Relaxed surfaces of HfTi4O10 (P-421m)

Miller indices refer to the conventional cell with roughly a = 4.7 Å, c = 15.1 Å. A slab's termination, or an adsorbate's site, needn't be the most stable one. Unless it was free, the lattice is the bulk crystal's, which may come from another functional.

A (110) slab with H added as an adsorbate (1 H, 6 Hf, 60 O and 24 Ti atoms, net moment 1 μB), relaxed in r2SCAN with the first 55 atoms held:
91
Lattice="6.5744 0 0 0 15.0434 0 0 0 24.1981" pbc="T T F"
O 1.644 0.891 6.259
O 1.644 12.579 6.291
O 1.644 3.86 6.352
O 1.644 6.776 6.412
O 1.644 9.701 6.384
Ti 1.644 2.322 7.346
O 3.723 14.17 7.344
O 6.138 14.17 7.344
O 3.692 2.407 7.367
O 6.17 2.407 7.367
O 3.714 5.318 7.44
O 6.147 5.318 7.44
O 3.715 8.261 7.449
O 6.147 8.261 7.449
Ti 1.644 11.2 7.416
O 3.718 11.208 7.427
O 6.144 11.208 7.427
Hf 1.644 14.249 7.402
Ti 1.644 5.283 7.483
Ti 1.644 8.243 7.485
Hf 4.931 0.795 7.583
Ti 4.931 3.852 7.719
Ti 4.931 6.785 7.73
Ti 4.931 9.724 7.728
Ti 4.931 12.662 7.691
O 1.644 0.821 8.795
O 1.644 3.825 8.916
O 1.644 6.78 8.933
O 1.644 9.725 8.932
O 1.644 12.718 8.906
O 4.931 0.834 9.537
O 4.931 12.677 9.52
O 4.931 3.818 9.561
O 4.931 6.779 9.571
O 4.931 9.742 9.57
Hf 1.644 0.813 10.849
Ti 4.931 2.344 10.849
O 0.261 2.369 10.849
O 3.027 2.369 10.849
Ti 1.644 3.891 10.849
O 0.294 5.31 10.849
O 2.993 5.31 10.849
Ti 4.931 5.293 10.849
Ti 1.644 6.829 10.849
O 0.292 8.269 10.849
O 2.995 8.269 10.849
Ti 4.931 8.251 10.849
Ti 1.644 9.77 10.849
O 0.293 11.243 10.849
O 2.995 11.243 10.849
Ti 4.931 11.204 10.849
Ti 1.644 12.719 10.849
O 0.361 14.217 10.849
O 2.927 14.217 10.849
Hf 4.931 14.275 10.849
O 4.93 0.818 12.175
O 4.931 3.795 12.183
O 4.931 6.778 12.179
O 4.931 9.761 12.177
O 4.931 12.699 12.205
O 1.643 3.838 12.832
O 1.643 6.781 12.843
O 1.643 9.711 12.817
O 1.643 12.703 12.843
O 1.645 0.836 12.938
Ti 4.932 3.85 13.996
Ti 4.931 6.788 13.975
Ti 4.93 9.733 13.986
Ti 4.931 12.67 14.022
Hf 4.928 0.793 14.12
Ti 1.644 5.19 14.131
Ti 1.643 8.357 14.131
O 3.703 5.31 14.279
O 6.158 5.31 14.28
O 3.704 8.271 14.273
O 6.157 8.271 14.274
O 3.71 11.225 14.308
O 6.151 11.225 14.309
Ti 1.643 11.254 14.338
Hf 1.643 14.257 14.305
Ti 1.643 2.289 14.416
O 3.682 2.396 14.371
O 6.179 2.394 14.37
O 3.717 14.177 14.388
O 6.143 14.179 14.387
O 1.643 9.696 15.346
O 1.643 3.879 15.377
O 1.644 6.784 15.387
O 1.645 0.879 15.497
O 1.643 12.604 15.468
H 1.64 6.781 16.345

A (110) slab with H added as an adsorbate (1 H, 6 Hf, 60 O and 24 Ti atoms, net moment 1 μB), relaxed in r2SCAN with the first 55 atoms held:
91
Lattice="6.5744 0 0 0 15.0434 0 0 0 24.1981" pbc="T T F"
O 1.644 0.891 6.259
O 1.644 12.579 6.291
O 1.644 3.86 6.352
O 1.644 6.776 6.412
O 1.644 9.701 6.384
Ti 1.644 2.322 7.346
O 3.723 14.17 7.344
O 6.138 14.17 7.344
O 3.692 2.407 7.367
O 6.17 2.407 7.367
O 3.714 5.318 7.44
O 6.147 5.318 7.44
O 3.715 8.261 7.449
O 6.147 8.261 7.449
Ti 1.644 11.2 7.416
O 3.718 11.208 7.427
O 6.144 11.208 7.427
Hf 1.644 14.249 7.402
Ti 1.644 5.283 7.483
Ti 1.644 8.243 7.485
Hf 4.931 0.795 7.583
Ti 4.931 3.852 7.719
Ti 4.931 6.785 7.73
Ti 4.931 9.724 7.728
Ti 4.931 12.662 7.691
O 1.644 0.821 8.795
O 1.644 3.825 8.916
O 1.644 6.78 8.933
O 1.644 9.725 8.932
O 1.644 12.718 8.906
O 4.931 0.834 9.537
O 4.931 12.677 9.52
O 4.931 3.818 9.561
O 4.931 6.779 9.571
O 4.931 9.742 9.57
Hf 1.644 0.813 10.849
Ti 4.931 2.344 10.849
O 0.261 2.369 10.849
O 3.027 2.369 10.849
Ti 1.644 3.891 10.849
O 0.294 5.31 10.849
O 2.993 5.31 10.849
Ti 4.931 5.293 10.849
Ti 1.644 6.829 10.849
O 0.292 8.269 10.849
O 2.995 8.269 10.849
Ti 4.931 8.251 10.849
Ti 1.644 9.77 10.849
O 0.293 11.243 10.849
O 2.995 11.243 10.849
Ti 4.931 11.204 10.849
Ti 1.644 12.719 10.849
O 0.361 14.217 10.849
O 2.927 14.217 10.849
Hf 4.931 14.275 10.849
O 4.944 3.787 12.214
O 4.959 6.789 12.188
O 4.943 9.766 12.175
O 5.019 12.693 12.194
O 4.769 0.828 12.27
O 1.404 0.766 12.837
O 1.724 3.721 12.794
O 1.725 6.732 12.84
O 1.697 9.71 12.833
O 1.608 12.737 12.838
Ti 5.213 3.983 14.026
Ti 4.99 6.872 13.984
Ti 4.971 9.787 13.986
Ti 5.09 12.709 14.012
Ti 1.496 2.4 14.068
O 6.239 2.272 14.211
Ti 1.677 8.328 14.222
O 3.735 13.974 14.226
Hf 1.666 14.244 14.206
Hf 4.646 0.807 14.276
O 3.854 5.327 14.283
Ti 1.831 5.407 14.294
O 6.323 5.395 14.32
O 3.785 8.289 14.297
O 6.243 8.289 14.285
Ti 1.727 11.236 14.348
O 6.234 11.188 14.32
O 3.791 11.254 14.3
O 6.12 14.338 14.539
O 2.609 1.002 14.911
O 4.244 2.802 15.196
O 1.792 3.75 15.284
O 1.79 6.794 15.366
O 1.74 9.727 15.375
O 1.646 12.648 15.432
H 3.364 3.117 15.521

A (110) slab (6 Hf, 60 O and 24 Ti atoms), relaxed in r2SCAN with the first 55 atoms held:
90
Lattice="6.5744 0 0 0 15.0434 0 0 0 24.1981" pbc="T T F"
O 1.644 0.891 6.259
O 1.644 12.579 6.291
O 1.644 3.86 6.352
O 1.644 6.776 6.412
O 1.644 9.701 6.384
Ti 1.644 2.322 7.346
O 3.723 14.17 7.344
O 6.138 14.17 7.344
O 3.692 2.407 7.367
O 6.17 2.407 7.367
O 3.714 5.318 7.44
O 6.147 5.318 7.44
O 3.715 8.261 7.449
O 6.147 8.261 7.449
Ti 1.644 11.2 7.416
O 3.718 11.208 7.427
O 6.144 11.208 7.427
Hf 1.644 14.249 7.402
Ti 1.644 5.283 7.483
Ti 1.644 8.243 7.485
Hf 4.931 0.795 7.583
Ti 4.931 3.852 7.719
Ti 4.931 6.785 7.73
Ti 4.931 9.724 7.728
Ti 4.931 12.662 7.691
O 1.644 0.821 8.795
O 1.644 3.825 8.916
O 1.644 6.78 8.933
O 1.644 9.725 8.932
O 1.644 12.718 8.906
O 4.931 0.834 9.537
O 4.931 12.677 9.52
O 4.931 3.818 9.561
O 4.931 6.779 9.571
O 4.931 9.742 9.57
Hf 1.644 0.813 10.849
Ti 4.931 2.344 10.849
O 0.261 2.369 10.849
O 3.027 2.369 10.849
Ti 1.644 3.891 10.849
O 0.294 5.31 10.849
O 2.993 5.31 10.849
Ti 4.931 5.293 10.849
Ti 1.644 6.829 10.849
O 0.292 8.269 10.849
O 2.995 8.269 10.849
Ti 4.931 8.251 10.849
Ti 1.644 9.77 10.849
O 0.293 11.243 10.849
O 2.995 11.243 10.849
Ti 4.931 11.204 10.849
Ti 1.644 12.719 10.849
O 0.361 14.217 10.849
O 2.927 14.217 10.849
Hf 4.931 14.275 10.849
O 4.93 3.818 12.136
O 4.932 6.779 12.128
O 4.93 9.743 12.128
O 4.93 0.832 12.161
O 4.932 12.677 12.178
O 1.642 3.823 12.782
O 1.646 6.777 12.762
O 1.641 9.724 12.767
O 1.644 12.716 12.793
O 1.645 0.819 12.902
Ti 4.93 3.852 13.979
Ti 4.932 6.785 13.968
Ti 4.929 9.725 13.97
Ti 4.933 12.662 14.007
Hf 4.928 0.795 14.115
Ti 1.644 5.285 14.213
Ti 1.643 8.247 14.214
O 3.715 8.26 14.249
O 6.147 8.265 14.249
O 3.691 2.408 14.331
O 6.169 2.408 14.33
O 3.715 5.321 14.256
O 6.148 5.317 14.256
Ti 1.644 11.203 14.282
O 3.718 11.212 14.272
O 6.144 11.207 14.272
Hf 1.642 14.25 14.294
Ti 1.644 2.324 14.354
O 3.723 14.17 14.352
O 6.138 14.173 14.353
O 1.647 3.861 15.346
O 1.637 6.777 15.284
O 1.65 9.702 15.315
O 1.644 0.89 15.439
O 1.639 12.581 15.407

A (110) slab with H added as an adsorbate (1 H, 6 Hf, 60 O and 24 Ti atoms, net moment 1 μB), relaxed in HSE06+D4 with the first 55 atoms held:
91
Lattice="6.5744 0 0 0 15.0434 0 0 0 24.1981" pbc="T T F"
O 1.644 0.891 6.259
O 1.644 12.579 6.291
O 1.644 3.86 6.352
O 1.644 6.776 6.412
O 1.644 9.701 6.384
Ti 1.644 2.322 7.346
O 3.723 14.17 7.344
O 6.138 14.17 7.344
O 3.692 2.407 7.367
O 6.17 2.407 7.367
O 3.714 5.318 7.44
O 6.147 5.318 7.44
O 3.715 8.261 7.449
O 6.147 8.261 7.449
Ti 1.644 11.2 7.416
O 3.718 11.208 7.427
O 6.144 11.208 7.427
Hf 1.644 14.249 7.402
Ti 1.644 5.283 7.483
Ti 1.644 8.243 7.485
Hf 4.931 0.795 7.583
Ti 4.931 3.852 7.719
Ti 4.931 6.785 7.73
Ti 4.931 9.724 7.728
Ti 4.931 12.662 7.691
O 1.644 0.821 8.795
O 1.644 3.825 8.916
O 1.644 6.78 8.933
O 1.644 9.725 8.932
O 1.644 12.718 8.906
O 4.931 0.834 9.537
O 4.931 12.677 9.52
O 4.931 3.818 9.561
O 4.931 6.779 9.571
O 4.931 9.742 9.57
Hf 1.644 0.813 10.849
Ti 4.931 2.344 10.849
O 0.261 2.369 10.849
O 3.027 2.369 10.849
Ti 1.644 3.891 10.849
O 0.294 5.31 10.849
O 2.993 5.31 10.849
Ti 4.931 5.293 10.849
Ti 1.644 6.829 10.849
O 0.292 8.269 10.849
O 2.995 8.269 10.849
Ti 4.931 8.251 10.849
Ti 1.644 9.77 10.849
O 0.293 11.243 10.849
O 2.995 11.243 10.849
Ti 4.931 11.204 10.849
Ti 1.644 12.719 10.849
O 0.361 14.217 10.849
O 2.927 14.217 10.849
Hf 4.931 14.275 10.849
O 4.931 0.845 12.132
O 4.931 3.814 12.097
O 4.931 6.782 12.069
O 4.931 9.744 12.091
O 4.931 12.665 12.148
O 1.644 3.826 12.782
O 1.643 6.797 12.795
O 1.644 9.725 12.775
O 1.644 12.706 12.799
O 1.644 0.841 12.917
Ti 4.931 6.818 13.95
Ti 4.931 9.695 13.943
Ti 4.931 3.886 13.95
Ti 4.931 12.647 13.978
Hf 4.931 0.806 14.092
Ti 1.644 5.167 14.089
Ti 1.643 8.376 14.098
O 3.687 5.24 14.207
O 6.175 5.24 14.207
O 3.678 8.359 14.244
O 6.183 8.359 14.244
O 3.714 11.248 14.244
O 6.148 11.248 14.244
O 3.679 2.384 14.314
O 6.183 2.384 14.314
Ti 1.644 11.26 14.289
O 3.721 14.172 14.315
O 6.141 14.172 14.315
Hf 1.644 14.256 14.269
Ti 1.644 2.275 14.369
O 1.644 3.874 15.313
O 1.644 6.784 15.314
O 1.644 9.718 15.287
O 1.644 0.882 15.45
O 1.644 12.596 15.412
H 1.646 6.777 16.269

A (110) slab (6 Hf, 60 O and 24 Ti atoms), relaxed in HSE06+D4 with the first 55 atoms held:
90
Lattice="6.5744 0 0 0 15.0434 0 0 0 24.1981" pbc="T T F"
O 1.644 0.891 6.259
O 1.644 12.579 6.291
O 1.644 3.86 6.352
O 1.644 6.776 6.412
O 1.644 9.701 6.384
Ti 1.644 2.322 7.346
O 3.723 14.17 7.344
O 6.138 14.17 7.344
O 3.692 2.407 7.367
O 6.17 2.407 7.367
O 3.714 5.318 7.44
O 6.147 5.318 7.44
O 3.715 8.261 7.449
O 6.147 8.261 7.449
Ti 1.644 11.2 7.416
O 3.718 11.208 7.427
O 6.144 11.208 7.427
Hf 1.644 14.249 7.402
Ti 1.644 5.283 7.483
Ti 1.644 8.243 7.485
Hf 4.931 0.795 7.583
Ti 4.931 3.852 7.719
Ti 4.931 6.785 7.73
Ti 4.931 9.724 7.728
Ti 4.931 12.662 7.691
O 1.644 0.821 8.795
O 1.644 3.825 8.916
O 1.644 6.78 8.933
O 1.644 9.725 8.932
O 1.644 12.718 8.906
O 4.931 0.834 9.537
O 4.931 12.677 9.52
O 4.931 3.818 9.561
O 4.931 6.779 9.571
O 4.931 9.742 9.57
Hf 1.644 0.813 10.849
Ti 4.931 2.344 10.849
O 0.261 2.369 10.849
O 3.027 2.369 10.849
Ti 1.644 3.891 10.849
O 0.294 5.31 10.849
O 2.993 5.31 10.849
Ti 4.931 5.293 10.849
Ti 1.644 6.829 10.849
O 0.292 8.269 10.849
O 2.995 8.269 10.849
Ti 4.931 8.251 10.849
Ti 1.644 9.77 10.849
O 0.293 11.243 10.849
O 2.995 11.243 10.849
Ti 4.931 11.204 10.849
Ti 1.644 12.719 10.849
O 0.361 14.217 10.849
O 2.927 14.217 10.849
Hf 4.931 14.275 10.849
O 4.931 0.844 12.145
O 4.931 3.82 12.117
O 4.931 6.779 12.106
O 4.931 9.74 12.107
O 4.931 12.665 12.162
O 1.644 6.781 12.743
O 1.644 9.724 12.745
O 1.644 3.83 12.762
O 1.644 12.713 12.771
O 1.644 0.828 12.896
Ti 4.931 3.854 13.947
Ti 4.931 6.782 13.934
Ti 4.931 9.718 13.936
Ti 4.931 12.65 13.977
Hf 4.931 0.796 14.096
Ti 1.644 5.28 14.175
O 3.722 5.319 14.211
O 6.14 5.319 14.211
Ti 1.644 8.236 14.174
O 3.722 8.258 14.203
O 6.139 8.258 14.203
Ti 1.644 11.19 14.242
O 3.726 11.202 14.229
O 6.136 11.202 14.229
Ti 1.644 2.322 14.319
O 3.696 2.415 14.294
O 6.165 2.415 14.294
Hf 1.644 14.243 14.264
O 3.728 14.162 14.31
O 6.134 14.162 14.31
O 1.644 6.776 15.231
O 1.644 3.867 15.292
O 1.644 9.694 15.259
O 1.644 0.901 15.397
O 1.644 12.562 15.357

A (110) slab with H added as an adsorbate (1 H, 6 Hf, 60 O and 24 Ti atoms, net moment 1 μB), relaxed in HSE06+D4 with the first 55 atoms held:
91
Lattice="6.5744 0 0 0 15.0434 0 0 0 24.1981" pbc="T T F"
O 1.644 0.891 6.259
O 1.644 12.579 6.291
O 1.644 3.86 6.352
O 1.644 6.776 6.412
O 1.644 9.701 6.384
Ti 1.644 2.322 7.346
O 3.723 14.17 7.344
O 6.138 14.17 7.344
O 3.692 2.407 7.367
O 6.17 2.407 7.367
O 3.714 5.318 7.44
O 6.147 5.318 7.44
O 3.715 8.261 7.449
O 6.147 8.261 7.449
Ti 1.644 11.2 7.416
O 3.718 11.208 7.427
O 6.144 11.208 7.427
Hf 1.644 14.249 7.402
Ti 1.644 5.283 7.483
Ti 1.644 8.243 7.485
Hf 4.931 0.795 7.583
Ti 4.931 3.852 7.719
Ti 4.931 6.785 7.73
Ti 4.931 9.724 7.728
Ti 4.931 12.662 7.691
O 1.644 0.821 8.795
O 1.644 3.825 8.916
O 1.644 6.78 8.933
O 1.644 9.725 8.932
O 1.644 12.718 8.906
O 4.931 0.834 9.537
O 4.931 12.677 9.52
O 4.931 3.818 9.561
O 4.931 6.779 9.571
O 4.931 9.742 9.57
Hf 1.644 0.813 10.849
Ti 4.931 2.344 10.849
O 0.261 2.369 10.849
O 3.027 2.369 10.849
Ti 1.644 3.891 10.849
O 0.294 5.31 10.849
O 2.993 5.31 10.849
Ti 4.931 5.293 10.849
Ti 1.644 6.829 10.849
O 0.292 8.269 10.849
O 2.995 8.269 10.849
Ti 4.931 8.251 10.849
Ti 1.644 9.77 10.849
O 0.293 11.243 10.849
O 2.995 11.243 10.849
Ti 4.931 11.204 10.849
Ti 1.644 12.719 10.849
O 0.361 14.217 10.849
O 2.927 14.217 10.849
Hf 4.931 14.275 10.849
O 4.931 0.839 12.15
O 4.931 3.787 12.144
O 4.93 6.723 12.176
O 4.93 9.807 12.178
O 4.931 12.693 12.186
O 1.644 3.843 12.808
O 1.644 6.78 12.83
O 1.643 9.719 12.803
O 1.644 12.704 12.82
O 1.644 0.849 12.928
Ti 4.93 6.786 13.943
Ti 4.93 3.856 13.962
Ti 4.93 9.732 13.955
Ti 4.932 12.661 13.992
Hf 4.931 0.799 14.099
Ti 1.642 5.183 14.104
Ti 1.642 8.353 14.082
O 3.712 5.299 14.247
O 6.151 5.298 14.246
O 3.71 8.269 14.223
O 6.153 8.269 14.222
O 3.688 2.406 14.331
O 6.175 2.406 14.331
Ti 1.643 11.242 14.308
O 3.717 11.233 14.278
O 6.145 11.233 14.278
Hf 1.644 14.246 14.27
O 3.723 14.179 14.342
O 6.14 14.179 14.341
Ti 1.644 2.284 14.379
O 1.644 3.881 15.328
O 1.643 6.785 15.339
O 1.644 9.689 15.293
O 1.644 12.592 15.421
O 1.644 0.891 15.453
H 1.648 6.79 16.294
